Relaxed structures from a DFT study of the aqueous cleavage of the B-O bond of BF2-OSi(OH)3 (a cluster model of borosilicate glass) by water (helped by H3PO4); 3 further explicit waters

They can include metastable forms and fragments. Learned potentials proposed many of the starting structures.

The reactants' complex (1 B, 2 F, 14 H, 12 O, 1 P and 1 Si atoms, singlet), relaxed in B3LYP-D4 in a continuum of water:
31
pbc="F F F"
O 1.24 1.226 0.027
Si 0.149 1.686 1.149
O -0.719 0.434 1.726
O -0.865 2.844 0.639
O 1.021 2.391 2.365
B 2.022 2.023 3.169
F 2.576 0.806 3.125
F 2.52 2.874 4.068
O 0.2 -2.076 1.525
O -0.95 -1.873 -1.112
P 0.032 -1.285 -2.179
O 1.396 -2.002 -1.951
O -0.444 -1.755 -3.612
O 0.1 0.206 -2.178
O -2.716 -0.358 -0.125
O -2.025 1.853 -1.623
O 2.51 -1.304 0.244
H -2.416 2.369 -2.345
H -0.331 -0.482 1.752
H -1.372 2.632 -0.186
H -0.249 -2.303 0.686
H -0.047 -2.763 2.163
H -1.71 -1.247 -0.759
H 1.886 -1.745 -1.074
H -0.586 -2.712 -3.722
H -2.728 0.44 -0.702
H -2.212 -0.061 0.664
H -1.295 1.32 -2.017
H 2.29 -0.348 0.249
H 1.852 -1.684 0.869
H 0.873 0.895 -0.837

The products' complex (1 B, 2 F, 14 H, 12 O, 1 P and 1 Si atoms, singlet), relaxed in B3LYP-D4 in a continuum of water:
31
pbc="F F F"
O -0.719 -3.574 1.653
Si -0.574 -2.293 0.653
O 0.986 -2.026 0.208
O -1.22 -1 1.409
O -1.425 -2.611 -0.705
B -1.806 2.313 0.135
F -1.984 3.231 -0.903
F -2.522 2.683 1.281
O -0.324 2.395 0.533
O -0.772 -0.066 -2.125
P 0.743 0.276 -2.243
O 1.506 -1.097 -2.221
O 1.029 0.849 -3.683
O 1.223 1.26 -1.229
O 2.395 0.08 1.033
O -2.147 0.99 -0.326
O 0.332 0.88 2.545
H -0.353 -4.43 1.383
H 1.549 -1.339 0.66
H -0.663 -0.39 1.957
H -0.11 1.894 1.388
H 0.285 2.003 -0.175
H -1.362 -1.946 -1.415
H 1.362 -1.596 -1.361
H 0.728 0.301 -4.431
H 2.185 0.589 0.217
H 3.36 0.074 1.12
H -1.994 0.305 0.363
H -1.355 0.456 -1.416
H 0.414 1.168 3.467
H 1.232 0.621 2.227

An intermediate (1 B, 2 F, 14 H, 12 O, 1 P and 1 Si atoms, singlet), relaxed in B3LYP-D4 in a continuum of water:
31
pbc="F F F"
O 1.564 -1.451 -0.643
Si 2.423 -0.079 -0.291
O 4.013 -0.271 -0.619
O 2.393 0.134 1.321
O 1.834 1.14 -1.163
B 0.74 1.997 -1.432
F 0.566 2.986 -0.418
F 0.897 2.632 -2.671
O -2.198 -1.749 -0.27
O -2.123 0.992 3.257
P -1.089 0.912 2.052
O -0.382 2.339 2.09
O -1.791 0.739 0.725
O -0.104 -0.168 2.433
O -0.129 -2.349 1.138
O -0.52 -1.193 -2.363
O -0.596 1.258 -1.492
H 0.928 -1.417 -1.401
H 4.296 -0.279 -1.545
H 1.528 0.052 1.789
H 0.602 -2.123 0.474
H -2.233 -0.831 0.103
H -2.847 1.632 3.139
H 0.01 2.613 1.23
H -0.157 -1.517 1.755
H -0.993 -2.278 0.598
H -3.077 -2.141 -0.153
H -1.248 -1.556 -1.805
H -0.681 -1.477 -3.275
H -1.063 1.087 -0.598
H -0.562 0.365 -1.965

An intermediate (1 B, 2 F, 14 H, 12 O, 1 P and 1 Si atoms, singlet), relaxed in B3LYP-D4 in a continuum of water:
31
pbc="F F F"
O 0.062 -2.3 -0.676
Si -1.423 -1.575 -0.829
O -1.647 -1.017 -2.331
O -2.638 -2.635 -0.577
O -1.397 -0.35 0.246
B -1.589 -0.38 1.698
F -1.641 -1.733 2.142
F -2.816 0.242 2.038
O -0.474 0.328 2.341
O 0.77 3.858 -0.768
P 0.541 2.357 -0.362
O 0.734 2.277 1.184
O -0.965 2.055 -0.677
O 1.496 1.507 -1.135
O 0.426 0.27 -3.393
O 2.021 -0.815 2.267
O 2.184 -0.831 -0.246
H 0.24 -3.106 -1.188
H -0.883 -0.545 -2.769
H -2.764 -2.962 0.327
H 1.114 -0.436 2.385
H -0.68 0.555 3.261
H 0.215 4.515 -0.31
H 0.232 1.517 1.659
H -1.246 1.139 -0.354
H 0.863 0.724 -2.637
H 1.095 -0.336 -3.746
H 2.192 -0.792 0.798
H 2.623 -0.198 2.713
H 1.404 -1.429 -0.475
H 1.949 0.096 -0.588

An intermediate (1 B, 2 F, 14 H, 12 O, 1 P and 1 Si atoms, singlet), relaxed in B3LYP-D4 in a continuum of water:
31
pbc="F F F"
O 1.827 -1.762 0.681
Si 2.293 -0.715 -0.46
O 1.779 -1.004 -1.957
O 3.916 -0.681 -0.542
O 1.708 0.794 0.051
B 1.33 2.077 -0.769
F 1.645 3.155 0.057
F 2.133 2.051 -1.91
O -0.793 -2.389 0.991
O 0.483 0.945 2.222
P -1.006 0.834 2.184
O -1.607 1.868 3.21
O -1.582 -0.543 2.637
O -1.596 1.117 0.762
O -2.254 -1.1 -0.889
O -0.575 -0.05 -2.737
O -0.076 2.057 -1.054
H 0.87 -2.005 0.785
H 0.896 -0.68 -2.287
H 4.437 -0.658 0.274
H -1 -3.32 1.169
H -1.343 -2.116 0.212
H 1.24 0.827 0.989
H -2.578 1.879 3.288
H -1.295 -1.332 2.061
H -2.284 -0.311 -0.309
H -3.177 -1.343 -1.06
H -1.285 -0.5 -2.214
H -0.848 -0.071 -3.666
H -0.971 1.561 0.056
H -0.289 1.417 -1.774
